Relaxed structures from a DFT study of Mn on W's site in free-standing monolayer 2H-WS2

They can include metastable forms and reference structures, such as a clean host or a free molecule. Learned potentials proposed many of the starting structures, and made any amorphous part.

A slab (MnS72W35, charge -2, net moment 3 μB), relaxed in r2SCAN+rVV10:
108
Lattice="19.0199 0 0 -9.5099 16.4717 0 0 0 19" pbc="T T F"
S 3.177 1.833 7.939
S 6.342 1.826 7.944
S 9.509 1.826 7.943
S 12.677 1.826 7.942
S 15.843 1.833 7.936
S -1.58 4.584 7.928
S 1.58 4.584 7.929
S 4.753 4.579 7.944
S 7.924 4.574 7.944
S 11.096 4.574 7.943
S 14.267 4.579 7.942
S -3.167 7.323 7.943
S 0 7.326 7.944
S 3.167 7.322 7.944
S 6.337 7.321 7.944
S 9.51 7.321 7.944
S 12.683 7.322 7.943
S -4.751 10.067 7.943
S -1.583 10.066 7.943
S 1.583 10.066 7.943
S 4.751 10.066 7.943
S 7.921 10.065 7.943
S 11.099 10.065 7.943
S -6.329 12.81 7.929
S -3.165 12.807 7.944
S 0 12.808 7.942
S 3.164 12.807 7.942
S 6.33 12.81 7.928
S 9.51 12.803 7.937
S -4.749 15.547 7.929
S 4.749 15.547 7.927
S -1.585 15.552 7.943
S 1.584 15.552 7.942
S 0 1.807 7.977
S -7.945 15.568 7.977
S 7.945 15.567 7.976
W 3.208 0.011 9.494
W 15.812 0.011 9.492
W 4.756 2.745 9.504
W 7.926 2.742 9.504
W 11.094 2.742 9.503
W 14.263 2.745 9.501
W 1.614 2.771 9.494
W 17.406 2.771 9.493
W -3.16 5.494 9.504
W 0 5.494 9.502
W 3.16 5.494 9.505
W 6.338 5.492 9.505
W 9.51 5.49 9.505
W 12.681 5.492 9.504
W -4.752 8.237 9.505
W -1.584 8.239 9.506
W 1.584 8.239 9.506
W 4.751 8.237 9.506
W 7.922 8.235 9.505
W 11.098 8.235 9.504
W -6.331 10.986 9.504
W -3.166 10.979 9.506
W 0 10.98 9.506
W 3.166 10.979 9.505
W 6.331 10.986 9.504
W 9.51 10.979 9.502
W -4.751 13.723 9.502
W -1.582 13.723 9.506
W 1.582 13.723 9.505
W 4.751 13.723 9.5
W 7.916 13.687 9.493
W 11.104 13.687 9.494
W -3.171 16.46 9.505
W 0 16.467 9.505
W 3.171 16.46 9.503
Mn 0 -0.001 9.557
S -0.001 1.769 10.994
S -7.977 15.586 10.995
S 7.976 15.586 10.993
S 3.175 1.832 11.061
S 6.341 1.826 11.064
S 9.51 1.827 11.065
S 12.679 1.826 11.062
S 15.845 1.832 11.059
S -1.58 4.577 11.072
S 1.579 4.578 11.073
S 4.752 4.578 11.065
S 7.924 4.574 11.065
S 11.097 4.574 11.064
S 14.267 4.577 11.063
S -3.168 7.321 11.068
S 0 7.323 11.067
S 3.167 7.322 11.069
S 6.338 7.321 11.067
S 9.51 7.321 11.065
S 12.682 7.321 11.066
S -4.753 10.067 11.068
S -1.584 10.066 11.07
S 1.584 10.066 11.07
S 4.752 10.067 11.068
S 7.921 10.066 11.064
S 11.098 10.066 11.064
S -6.335 12.814 11.072
S -3.167 12.809 11.067
S 0 12.809 11.069
S 3.168 12.809 11.065
S 6.334 12.814 11.071
S 9.509 12.805 11.06
S -4.755 15.55 11.073
S 4.755 15.55 11.071
S -1.585 15.553 11.067
S 1.585 15.553 11.066

A slab (MnS72W35, charge -2, net moment 5 μB), relaxed in r2SCAN+rVV10:
108
Lattice="19.0199 0 0 -9.5099 16.4717 0 0 0 19" pbc="T T F"
S 3.19 1.84 7.939
S 6.351 1.831 7.94
S 9.517 1.828 7.938
S 12.686 1.825 7.938
S -1.579 4.617 7.919
S 1.593 4.601 7.928
S 4.761 4.585 7.94
S 7.931 4.577 7.939
S 11.102 4.574 7.94
S 14.274 4.57 7.94
S -3.17 7.33 7.938
S 0.002 7.335 7.937
S 3.17 7.329 7.935
S 6.342 7.324 7.939
S 9.514 7.322 7.939
S 12.684 7.32 7.938
S -4.752 10.067 7.936
S -1.586 10.068 7.935
S 1.578 10.067 7.935
S 4.745 10.061 7.934
S 7.921 10.065 7.939
S 11.097 10.066 7.94
S -6.328 12.807 7.932
S -3.165 12.808 7.937
S -0.005 12.806 7.934
S 3.152 12.798 7.934
S 6.317 12.793 7.934
S 9.505 12.809 7.939
S 1.573 15.548 7.936
S 4.71 15.53 7.925
S -4.734 15.551 7.929
S -1.581 15.552 7.936
S 0.006 1.85 7.977
S 15.877 1.808 7.961
S 7.875 15.533 7.964
S -7.899 15.551 7.951
W 3.231 0.013 9.5
Mn 0.253 0.081 9.5
W 7.935 2.746 9.5
W 11.102 2.741 9.5
W 14.274 2.735 9.5
W -1.587 2.83 9.5
W 1.63 2.795 9.5
W 4.766 2.752 9.5
W -3.163 5.502 9.5
W 0.005 5.51 9.5
W 3.169 5.508 9.5
W 6.346 5.495 9.5
W 9.516 5.491 9.5
W 12.689 5.49 9.5
W -4.754 8.24 9.5
W -1.584 8.245 9.5
W 1.586 8.244 9.5
W 4.752 8.238 9.5
W 7.927 8.236 9.5
W 11.1 8.235 9.5
W -6.331 10.984 9.5
W -3.167 10.979 9.5
W -0.005 10.98 9.5
W 3.16 10.974 9.499
W 6.321 10.972 9.499
W 9.507 10.982 9.499
W -4.745 13.724 9.5
W -1.582 13.723 9.5
W 1.574 13.716 9.499
W 4.727 13.71 9.499
W 7.904 13.689 9.5
W 11.102 13.68 9.5
W 6.282 16.409 9.5
W -3.159 16.464 9.5
W -0.002 16.468 9.5
W 3.152 16.46 9.499
S 0.005 1.85 11.023
S 15.877 1.808 11.038
S 7.874 15.532 11.035
S -7.9 15.551 11.047
S 3.19 1.84 11.061
S 6.351 1.831 11.06
S 9.517 1.828 11.061
S 12.686 1.824 11.061
S -1.579 4.617 11.081
S 1.593 4.601 11.072
S 4.761 4.585 11.06
S 7.931 4.577 11.061
S 11.102 4.574 11.06
S 14.273 4.57 11.06
S -3.17 7.33 11.062
S 0.003 7.336 11.063
S 3.171 7.329 11.065
S 6.342 7.324 11.061
S 9.514 7.322 11.061
S 12.684 7.32 11.062
S -4.752 10.067 11.063
S -1.586 10.068 11.065
S 1.579 10.067 11.064
S 4.745 10.062 11.065
S 7.921 10.065 11.06
S 11.097 10.066 11.059
S -6.328 12.807 11.068
S -3.165 12.808 11.062
S -0.005 12.806 11.065
S 3.152 12.798 11.065
S 6.317 12.793 11.065
S 9.505 12.809 11.061
S 1.573 15.548 11.063
S 4.71 15.53 11.074
S -4.734 15.551 11.071
S -1.581 15.552 11.064

A slab (MnS72W35, charge -2, net moment 3 μB), relaxed in HSE06:
108
Lattice="18.9535 0 0 -9.4768 16.4142 0 0 0 19" pbc="T T F"
S 3.171 1.831 7.943
S 6.322 1.82 7.945
S 9.477 1.821 7.943
S 12.632 1.82 7.944
S 15.782 1.831 7.942
S -1.575 4.567 7.932
S 1.576 4.567 7.932
S 4.737 4.565 7.946
S 7.896 4.559 7.945
S 11.057 4.559 7.944
S 14.216 4.565 7.945
S -3.156 7.298 7.943
S 0 7.299 7.945
S 3.156 7.298 7.944
S 6.315 7.297 7.944
S 9.477 7.296 7.945
S 12.638 7.297 7.944
S -4.734 10.032 7.943
S -1.577 10.032 7.943
S 1.578 10.032 7.943
S 4.735 10.031 7.943
S 7.892 10.029 7.945
S 11.061 10.029 7.945
S -6.309 12.766 7.932
S -3.155 12.764 7.944
S 0 12.764 7.942
S 3.155 12.764 7.945
S 6.309 12.766 7.932
S 9.477 12.753 7.943
S -4.733 15.495 7.932
S -1.578 15.498 7.943
S 1.578 15.498 7.943
S 4.734 15.495 7.932
S 0 1.785 7.995
S -7.931 15.522 7.996
S 7.932 15.522 7.995
W 3.203 0.017 9.498
W 15.751 0.017 9.498
W 4.744 2.739 9.501
W 7.9 2.734 9.501
W 11.054 2.734 9.5
W 14.209 2.739 9.5
W 1.616 2.765 9.498
W 17.337 2.765 9.498
W -3.15 5.477 9.501
W 0 5.475 9.501
W 3.15 5.477 9.502
W 6.317 5.474 9.501
W 9.477 5.471 9.501
W 12.636 5.474 9.5
W -4.735 8.209 9.501
W -1.579 8.211 9.502
W 1.579 8.211 9.502
W 4.735 8.209 9.502
W 7.894 8.206 9.501
W 11.059 8.206 9.501
W -6.308 10.947 9.501
W -3.155 10.941 9.501
W 0 10.943 9.502
W 3.155 10.941 9.502
W 6.308 10.947 9.501
W 9.477 10.936 9.501
W 7.89 13.632 9.498
W 11.064 13.632 9.498
W -4.735 13.676 9.5
W -1.576 13.676 9.501
W 1.576 13.676 9.501
W 4.735 13.676 9.5
Mn -9.476 16.413 9.508
W -3.158 16.403 9.501
W 0 16.41 9.501
W 3.158 16.403 9.5
S 0 1.771 10.993
S -7.941 15.528 10.994
S 7.943 15.528 10.993
S 3.171 1.83 11.057
S 6.322 1.82 11.057
S 9.477 1.821 11.058
S 12.631 1.82 11.056
S 15.782 1.831 11.057
S -1.576 4.565 11.068
S 1.576 4.565 11.068
S 4.738 4.565 11.057
S 7.897 4.559 11.057
S 11.057 4.559 11.057
S 14.216 4.565 11.056
S -3.157 7.298 11.059
S 0 7.298 11.058
S 3.157 7.298 11.06
S 6.316 7.296 11.059
S 9.477 7.296 11.057
S 12.638 7.296 11.058
S -4.735 10.032 11.059
S -1.578 10.032 11.061
S 1.578 10.032 11.061
S 4.735 10.032 11.06
S 7.892 10.029 11.057
S 11.061 10.029 11.056
S -6.311 12.767 11.068
S -3.156 12.765 11.058
S 0 12.765 11.06
S 3.156 12.765 11.058
S 6.311 12.767 11.068
S 9.477 12.753 11.057
S -4.735 15.496 11.068
S -1.578 15.499 11.059
S 1.579 15.499 11.059
S 4.735 15.497 11.067

A slab (MnS72W35, charge -2, net moment 3 μB), relaxed in HSE06:
108
Lattice="18.9535 0 0 -9.4768 16.4142 0 0 0 19" pbc="T T F"
S 3.173 1.825 7.943
S 6.323 1.823 7.945
S 9.48 1.822 7.944
S 12.642 1.82 7.945
S -1.576 4.587 7.935
S 1.583 4.583 7.931
S 4.739 4.567 7.944
S 7.899 4.559 7.944
S 11.061 4.557 7.946
S 14.221 4.555 7.945
S -3.158 7.303 7.943
S 0.001 7.308 7.942
S 3.157 7.303 7.94
S 6.317 7.296 7.943
S 9.478 7.294 7.944
S 12.64 7.293 7.944
S -4.736 10.033 7.942
S -1.58 10.035 7.941
S 1.575 10.033 7.941
S 4.731 10.028 7.94
S 7.892 10.026 7.943
S 11.06 10.027 7.944
S -6.318 12.767 7.942
S -3.158 12.766 7.943
S -0.004 12.765 7.941
S 3.148 12.76 7.941
S 6.299 12.751 7.93
S 9.482 12.754 7.943
S -4.739 15.502 7.942
S -1.581 15.5 7.942
S 1.573 15.498 7.943
S 4.716 15.485 7.935
S 0.011 1.845 7.969
S 15.817 1.811 7.959
S -7.905 15.506 7.957
S 7.884 15.482 7.968
W 3.176 0.018 9.5
Mn 18.752 0.117 9.499
W 4.744 2.741 9.5
W 7.903 2.735 9.501
W 11.061 2.732 9.502
W 14.223 2.731 9.502
W -1.558 2.788 9.501
W 1.626 2.78 9.5
W -3.157 5.481 9.501
W 0.002 5.489 9.501
W 3.154 5.486 9.5
W 6.319 5.474 9.5
W 9.479 5.47 9.501
W 12.642 5.469 9.502
W -4.737 8.211 9.501
W -1.578 8.215 9.501
W 1.58 8.215 9.5
W 4.734 8.209 9.5
W 7.896 8.205 9.5
W 11.06 8.203 9.5
W -6.31 10.944 9.5
W -3.157 10.943 9.5
W -0.003 10.944 9.501
W 3.152 10.939 9.5
W 6.303 10.939 9.499
W 9.475 10.936 9.499
W 7.882 13.616 9.499
W -4.736 13.677 9.5
W -1.579 13.676 9.501
W 1.573 13.673 9.501
W 4.724 13.667 9.5
W 11.05 13.655 9.499
W -3.156 16.406 9.5
W -0.002 16.411 9.501
W 3.151 16.407 9.501
W 6.284 16.369 9.501
S 0.012 1.845 11.031
S 15.817 1.81 11.043
S -7.905 15.506 11.042
S 7.885 15.481 11.031
S 3.173 1.825 11.057
S 6.322 1.823 11.056
S 9.48 1.821 11.058
S 12.642 1.82 11.058
S -1.575 4.587 11.067
S 1.584 4.583 11.07
S 4.739 4.567 11.057
S 7.899 4.559 11.057
S 11.06 4.557 11.057
S 14.222 4.556 11.058
S -3.158 7.303 11.059
S 0.001 7.308 11.06
S 3.158 7.303 11.06
S 6.317 7.296 11.057
S 9.478 7.294 11.057
S 12.639 7.294 11.058
S -4.737 10.034 11.059
S -1.58 10.035 11.06
S 1.575 10.034 11.06
S 4.731 10.028 11.06
S 7.891 10.027 11.056
S 11.059 10.028 11.056
S -6.318 12.767 11.058
S -3.159 12.766 11.058
S -0.004 12.765 11.06
S 3.149 12.759 11.059
S 6.3 12.751 11.069
S 9.482 12.754 11.056
S -4.739 15.502 11.058
S -1.581 15.499 11.06
S 1.573 15.498 11.059
S 4.716 15.485 11.067

A slab (MnS72W35, charge -2, net moment 5 μB), relaxed in HSE06:
108
Lattice="18.9535 0 0 -9.4768 16.4142 0 0 0 19" pbc="T T F"
S 3.183 1.836 7.944
S 6.331 1.825 7.944
S 9.484 1.822 7.943
S 12.642 1.819 7.943
S -1.574 4.606 7.923
S 1.589 4.588 7.932
S 4.746 4.571 7.944
S 7.904 4.561 7.943
S 11.064 4.558 7.945
S 14.224 4.554 7.945
S -3.159 7.306 7.942
S 0.003 7.312 7.941
S 3.16 7.306 7.939
S 6.32 7.298 7.943
S 9.481 7.295 7.943
S 12.64 7.294 7.943
S -4.736 10.033 7.941
S -1.581 10.034 7.939
S 1.573 10.033 7.94
S 4.728 10.026 7.939
S 7.892 10.028 7.944
S 11.06 10.03 7.945
S 6.294 12.745 7.94
S -6.309 12.763 7.937
S -3.155 12.764 7.942
S -0.006 12.762 7.939
S 3.14 12.753 7.939
S 9.472 12.759 7.943
S -4.716 15.498 7.933
S -1.575 15.498 7.94
S 1.566 15.494 7.941
S 4.69 15.474 7.93
S 15.822 1.8 7.969
S 0.006 1.852 7.978
S -7.87 15.498 7.954
S 7.833 15.47 7.963
W 3.225 0.017 9.5
Mn 0.227 0.068 9.5
W 4.753 2.745 9.5
W 7.909 2.737 9.5
W 11.064 2.732 9.5
W 14.223 2.727 9.5
W -1.58 2.826 9.5
W 1.631 2.79 9.5
W -3.153 5.486 9.5
W 0.005 5.494 9.5
W 3.16 5.492 9.5
W 6.325 5.477 9.5
W 9.483 5.472 9.5
W 12.645 5.47 9.5
W -4.737 8.212 9.5
W -1.579 8.217 9.5
W 1.581 8.217 9.5
W 4.736 8.21 9.5
W 7.899 8.206 9.5
W 11.062 8.205 9.5
W -6.308 10.945 9.5
W -3.156 10.942 9.5
W -0.005 10.943 9.5
W 3.148 10.936 9.5
W 6.298 10.931 9.5
W 9.474 10.94 9.5
W 7.878 13.633 9.5
W 11.06 13.63 9.5
W -4.729 13.678 9.5
W -1.577 13.676 9.5
W 1.567 13.669 9.5
W 4.709 13.661 9.5
W 6.255 16.348 9.5
W -3.146 16.407 9.5
W -0.002 16.411 9.5
W 3.139 16.403 9.5
S 15.822 1.8 11.031
S 0.006 1.853 11.022
S -7.871 15.498 11.046
S 7.833 15.47 11.037
S 3.182 1.836 11.055
S 6.331 1.825 11.056
S 9.484 1.822 11.057
S 12.642 1.819 11.057
S -1.574 4.606 11.077
S 1.589 4.588 11.068
S 4.746 4.571 11.056
S 7.904 4.561 11.057
S 11.064 4.558 11.055
S 14.224 4.554 11.055
S -3.159 7.306 11.058
S 0.003 7.312 11.059
S 3.16 7.306 11.061
S 6.32 7.298 11.057
S 9.481 7.295 11.057
S 12.64 7.294 11.057
S -4.736 10.033 11.059
S -1.581 10.034 11.061
S 1.573 10.033 11.06
S 4.728 10.026 11.061
S 7.892 10.028 11.056
S 11.06 10.03 11.055
S 6.294 12.746 11.06
S -6.309 12.763 11.063
S -3.155 12.764 11.058
S -0.006 12.762 11.061
S 3.14 12.753 11.061
S 9.472 12.759 11.057
S -4.716 15.498 11.067
S -1.575 15.498 11.06
S 1.566 15.494 11.059
S 4.69 15.474 11.07

A slab (MnS72W35, charge +1), relaxed in HSE06:
108
Lattice="18.9535 0 0 -9.4768 16.4142 0 0 0 19" pbc="T T F"
S 3.148 1.817 7.94
S 6.315 1.824 7.942
S 9.478 1.825 7.941
S 12.641 1.824 7.941
S 15.808 1.817 7.94
S -1.572 4.555 7.94
S 1.575 4.555 7.941
S 4.737 4.556 7.941
S 7.898 4.56 7.942
S 11.058 4.56 7.941
S 14.219 4.556 7.941
S -3.158 7.293 7.942
S 0.001 7.295 7.941
S 3.16 7.292 7.942
S 6.32 7.295 7.941
S 9.478 7.297 7.942
S 12.636 7.295 7.941
S -4.74 10.033 7.942
S -1.579 10.031 7.942
S 1.581 10.031 7.942
S 4.742 10.033 7.942
S 7.901 10.035 7.941
S 11.055 10.035 7.941
S -6.318 12.775 7.941
S -3.158 12.767 7.941
S 0.001 12.768 7.942
S 3.16 12.767 7.941
S 6.32 12.775 7.94
S 9.478 12.782 7.94
S -4.745 15.5 7.941
S -1.581 15.505 7.942
S 1.583 15.505 7.942
S 4.747 15.5 7.94
S 0.001 1.744 8.004
S -7.965 15.543 8.004
S 7.968 15.543 8.004
Mn 0.001 0.001 9.5
W 6.313 0.002 9.5
W 9.478 0.002 9.5
W 12.643 0.002 9.5
W -1.566 2.731 9.5
W 1.569 2.731 9.5
W 4.732 2.732 9.5
W 7.897 2.736 9.5
W 11.06 2.736 9.5
W 14.225 2.732 9.5
W -3.156 5.465 9.5
W 0.001 5.47 9.5
W 3.159 5.465 9.5
W 6.318 5.471 9.5
W 9.478 5.472 9.5
W 12.639 5.47 9.5
W -4.739 8.207 9.5
W -1.579 8.206 9.5
W 1.581 8.206 9.5
W 4.741 8.207 9.5
W 7.899 8.21 9.5
W 11.057 8.21 9.5
W -6.322 10.948 9.5
W -3.16 10.944 9.5
W 0.001 10.943 9.5
W 3.162 10.944 9.5
W 6.324 10.948 9.5
W 9.478 10.953 9.5
W -7.895 13.692 9.5
W -4.739 13.68 9.5
W -1.58 13.68 9.5
W 1.582 13.68 9.5
W 4.741 13.68 9.5
W 7.897 13.692 9.5
W -6.327 16.407 9.5
W 6.329 16.407 9.5
S 0.001 1.744 10.996
S -7.965 15.543 10.996
S 7.968 15.543 10.996
S 3.148 1.817 11.06
S 6.315 1.824 11.059
S 9.478 1.825 11.059
S 12.641 1.824 11.058
S 15.808 1.817 11.06
S -1.572 4.555 11.059
S 1.575 4.555 11.06
S 4.737 4.556 11.059
S 7.898 4.56 11.059
S 11.058 4.56 11.058
S 14.219 4.556 11.058
S -3.158 7.292 11.057
S 0.001 7.295 11.059
S 3.16 7.293 11.058
S 6.32 7.295 11.059
S 9.478 7.297 11.059
S 12.636 7.295 11.058
S -4.74 10.033 11.058
S -1.579 10.031 11.058
S 1.581 10.031 11.058
S 4.742 10.033 11.058
S 7.9 10.035 11.059
S 11.055 10.035 11.059
S -6.318 12.775 11.06
S -3.158 12.767 11.059
S 0.001 12.768 11.058
S 3.16 12.767 11.058
S 6.32 12.775 11.059
S 9.478 12.782 11.06
S -4.745 15.5 11.06
S -1.581 15.505 11.058
S 1.583 15.505 11.058
S 4.747 15.5 11.059

A slab (MnS72W35, net moment 1 μB), relaxed in HSE06:
108
Lattice="18.9535 0 0 -9.4768 16.4142 0 0 0 19" pbc="T T F"
S 6.311 1.819 7.944
S 9.476 1.819 7.942
S 12.642 1.82 7.942
S 15.811 1.817 7.948
S -1.578 4.589 7.935
S 1.578 4.589 7.935
S 4.735 4.556 7.943
S 7.895 4.551 7.944
S 11.058 4.552 7.943
S 14.219 4.557 7.942
S -3.161 7.303 7.942
S 0 7.312 7.941
S 3.161 7.303 7.942
S 6.315 7.287 7.942
S 9.477 7.283 7.942
S 12.638 7.287 7.942
S -4.741 10.031 7.942
S -1.581 10.038 7.942
S 1.581 10.037 7.942
S 4.741 10.031 7.941
S 7.892 10.012 7.942
S 11.062 10.012 7.942
S 9.477 12.719 7.928
S -6.328 12.765 7.936
S -3.165 12.767 7.944
S -0.001 12.77 7.942
S 3.164 12.766 7.943
S 6.328 12.764 7.934
S -4.75 15.493 7.938
S -1.585 15.502 7.944
S 1.584 15.502 7.943
S 4.75 15.493 7.935
S 0.001 1.845 7.975
S 3.143 1.817 7.951
S -7.979 15.53 8.01
S 7.98 15.53 8.009
Mn 0 0.104 9.5
W 4.731 2.732 9.502
W 7.895 2.728 9.501
W 11.059 2.728 9.5
W 14.223 2.733 9.5
W -1.578 2.782 9.5
W 1.578 2.783 9.501
W -3.16 5.48 9.501
W 0 5.493 9.501
W 3.16 5.48 9.502
W 6.315 5.464 9.502
W 9.477 5.461 9.501
W 12.639 5.464 9.501
W -4.74 8.208 9.501
W -1.581 8.216 9.501
W 1.581 8.216 9.501
W 4.74 8.208 9.501
W 7.896 8.192 9.501
W 11.058 8.192 9.501
W -6.318 10.941 9.501
W -3.163 10.943 9.501
W 0 10.948 9.501
W 3.163 10.943 9.5
W 6.317 10.94 9.5
W 9.477 10.915 9.5
W 7.929 13.621 9.499
W 11.023 13.621 9.501
W -4.749 13.677 9.501
W -1.582 13.678 9.501
W 1.582 13.678 9.5
W 4.749 13.677 9.499
W -6.319 16.394 9.501
W -3.17 16.41 9.502
W 0 16.412 9.5
W 3.17 16.411 9.499
W 6.319 16.394 9.499
S 0 1.844 11.025
S -7.98 15.53 10.991
S 7.98 15.53 10.989
S 3.142 1.817 11.053
S 6.311 1.819 11.059
S 9.477 1.818 11.059
S 12.643 1.819 11.057
S 15.811 1.816 11.05
S -1.578 4.588 11.067
S 1.578 4.589 11.068
S 4.735 4.556 11.06
S 7.896 4.551 11.059
S 11.058 4.551 11.058
S 14.219 4.556 11.059
S -3.161 7.303 11.059
S 0 7.312 11.061
S 3.161 7.303 11.06
S 6.315 7.287 11.06
S 9.477 7.283 11.06
S 12.638 7.287 11.059
S -4.741 10.031 11.06
S -1.581 10.038 11.059
S 1.581 10.038 11.059
S 4.741 10.032 11.059
S 7.892 10.012 11.058
S 11.061 10.012 11.059
S 9.476 12.719 11.072
S -6.329 12.765 11.066
S -3.164 12.767 11.058
S 0 12.77 11.059
S 3.165 12.767 11.056
S 6.328 12.765 11.064
S -4.75 15.493 11.065
S -1.584 15.502 11.057
S 1.585 15.502 11.056
S 4.75 15.493 11.062

A slab (MnS72W35, charge +1), relaxed in rev-vdW-DF2:
108
Lattice="19.0394 0 0 -9.5197 16.4886 0 0 0 19" pbc="T T F"
S 3.166 1.828 7.922
S 6.344 1.833 7.923
S 9.52 1.833 7.923
S 12.696 1.833 7.924
S 15.873 1.828 7.923
S -1.581 4.572 7.923
S 1.58 4.572 7.922
S 4.758 4.578 7.923
S 7.932 4.58 7.923
S 11.106 4.58 7.924
S 14.28 4.578 7.924
S -3.174 7.324 7.925
S -0.001 7.326 7.924
S 3.173 7.324 7.925
S 6.347 7.328 7.923
S 9.519 7.329 7.923
S 12.691 7.328 7.923
S -4.764 10.078 7.924
S -1.588 10.075 7.924
S 1.588 10.076 7.925
S 4.764 10.079 7.925
S 7.934 10.079 7.923
S 11.104 10.078 7.923
S -6.35 12.833 7.922
S -3.174 12.825 7.923
S 0.001 12.826 7.924
S 3.176 12.826 7.925
S 6.351 12.835 7.923
S 9.519 12.833 7.922
S -4.769 15.571 7.921
S -1.589 15.575 7.924
S 1.59 15.575 7.925
S 4.77 15.572 7.923
S 0 1.75 7.987
S -8.003 15.613 7.986
S 8.005 15.615 7.988
Mn 0.002 0 9.501
W 6.34 0.002 9.499
W 9.52 0.002 9.5
W 12.701 0.003 9.5
W 15.875 -0.001 9.501
W -1.581 2.741 9.5
W 1.581 2.741 9.5
W 4.755 2.746 9.499
W 7.932 2.748 9.499
W 11.107 2.748 9.5
W 14.284 2.746 9.5
W -0.001 5.492 9.5
W 3.171 5.488 9.499
W 6.345 5.495 9.499
W 9.519 5.496 9.499
W 12.693 5.495 9.5
W 15.867 5.489 9.5
W -1.588 8.241 9.5
W 1.587 8.242 9.5
W 4.761 8.244 9.499
W 7.933 8.246 9.499
W 11.105 8.245 9.499
W 14.277 8.243 9.499
W -3.176 10.993 9.499
W 0 10.992 9.499
W 3.176 10.994 9.5
W 6.352 10.998 9.5
W 9.519 10.998 9.5
W 12.687 10.997 9.499
W -7.935 13.748 9.499
W -4.763 13.742 9.499
W -1.588 13.742 9.499
W 1.589 13.743 9.5
W 4.764 13.744 9.5
W 7.937 13.749 9.501
W -6.353 16.487 9.499
S 0.001 1.75 11.014
S -8.001 15.612 11.014
S 8.006 15.615 11.014
S 3.167 1.828 11.077
S 6.344 1.832 11.075
S 9.519 1.833 11.076
S 12.695 1.833 11.076
S 15.873 1.828 11.079
S -1.581 4.573 11.078
S 1.58 4.572 11.077
S 4.758 4.578 11.076
S 7.932 4.58 11.075
S 11.106 4.58 11.076
S 14.28 4.578 11.076
S -3.174 7.325 11.074
S -0.001 7.327 11.075
S 3.173 7.324 11.074
S 6.347 7.328 11.075
S 9.519 7.328 11.076
S 12.691 7.328 11.076
S -4.764 10.078 11.074
S -1.588 10.076 11.074
S 1.588 10.076 11.074
S 4.763 10.078 11.075
S 7.934 10.078 11.076
S 11.105 10.078 11.075
S -6.349 12.833 11.077
S -3.174 12.825 11.075
S 0 12.826 11.074
S 3.175 12.826 11.076
S 6.35 12.834 11.078
S 9.52 12.833 11.078
S -4.768 15.57 11.077
S -1.589 15.575 11.074
S 1.59 15.575 11.075
S 4.77 15.572 11.078

A slab (MnS72W35, net moment 1 μB), relaxed in r2SCAN+rVV10:
108
Lattice="19.0199 0 0 -9.5099 16.4717 0 0 0 19" pbc="T T F"
S 6.318 12.792 7.942
S 4.728 15.547 7.942
S 7.848 15.512 7.883
S 0.003 1.776 8.039
S 3.167 1.828 7.993
S 6.339 1.832 7.977
S 9.509 1.831 7.968
S 12.682 1.832 7.959
S 15.867 1.829 7.952
S -1.574 4.583 7.968
S 1.585 4.571 7.979
S 4.756 4.573 7.977
S 7.926 4.576 7.97
S 11.098 4.577 7.966
S 14.271 4.577 7.964
S -3.167 7.321 7.971
S 0.001 7.32 7.975
S 3.169 7.316 7.973
S 6.341 7.319 7.968
S 9.513 7.322 7.966
S 12.683 7.323 7.967
S -4.753 10.068 7.971
S -1.586 10.065 7.972
S 1.58 10.061 7.97
S 4.749 10.059 7.964
S 7.927 10.067 7.959
S 11.1 10.07 7.964
S -6.327 12.817 7.968
S -3.169 12.812 7.975
S -0.006 12.809 7.969
S 3.154 12.802 7.957
S 9.518 12.826 7.952
S -7.97 15.586 8.039
S -4.759 15.559 7.979
S -1.589 15.558 7.973
S 1.576 15.555 7.964
W 6.342 0.002 9.54
W 9.51 0.001 9.531
W 12.675 -0.001 9.521
W 4.76 2.748 9.546
W 7.929 2.747 9.535
W 11.099 2.745 9.527
W 14.273 2.741 9.519
W -1.572 2.756 9.524
W -3.167 5.488 9.533
W 0.003 5.493 9.54
W 3.172 5.491 9.541
W 6.344 5.493 9.535
W 9.514 5.493 9.529
W 12.685 5.49 9.528
W -4.754 8.236 9.532
W -1.585 8.236 9.536
W 1.586 8.235 9.536
W 4.756 8.235 9.531
W 7.927 8.239 9.526
W 11.097 8.24 9.528
W -6.34 10.985 9.532
W -3.17 10.981 9.536
W -0.002 10.98 9.534
W 3.166 10.978 9.528
W 6.336 10.977 9.521
W 9.511 10.99 9.519
W -7.909 13.732 9.524
W -4.751 13.728 9.54
W -1.585 13.727 9.536
W 1.581 13.724 9.528
W 4.744 13.72 9.508
W 7.903 13.727 9.481
W 6.33 16.452 9.481
W 3.184 0.001 9.558
Mn 0.093 0.054 9.614
W 1.593 2.757 9.558
S 7.969 15.582 10.989
S 0.011 1.807 11.084
S 3.181 1.836 11.117
S 6.35 1.832 11.103
S 9.517 1.832 11.094
S 12.689 1.828 11.084
S 15.861 1.804 11.066
S -1.582 4.574 11.101
S 1.588 4.588 11.112
S 4.762 4.582 11.103
S 7.932 4.579 11.095
S 11.1 4.575 11.09
S 14.269 4.567 11.089
S -3.171 7.319 11.096
S 0 7.324 11.101
S 3.173 7.324 11.099
S 6.345 7.326 11.094
S 9.513 7.325 11.09
S 12.68 7.321 11.092
S -4.757 10.066 11.096
S -1.585 10.066 11.099
S 1.586 10.067 11.096
S 4.756 10.068 11.09
S 7.928 10.074 11.084
S 11.09 10.073 11.089
S -6.34 12.814 11.1
S -3.167 12.81 11.101
S 0.002 12.811 11.096
S 3.17 12.811 11.086
S 6.337 12.817 11.068
S 9.493 12.834 11.066
S -7.94 15.577 11.084
S -4.743 15.552 11.112
S -1.58 15.557 11.099
S 1.587 15.556 11.09
S 4.758 15.551 11.068
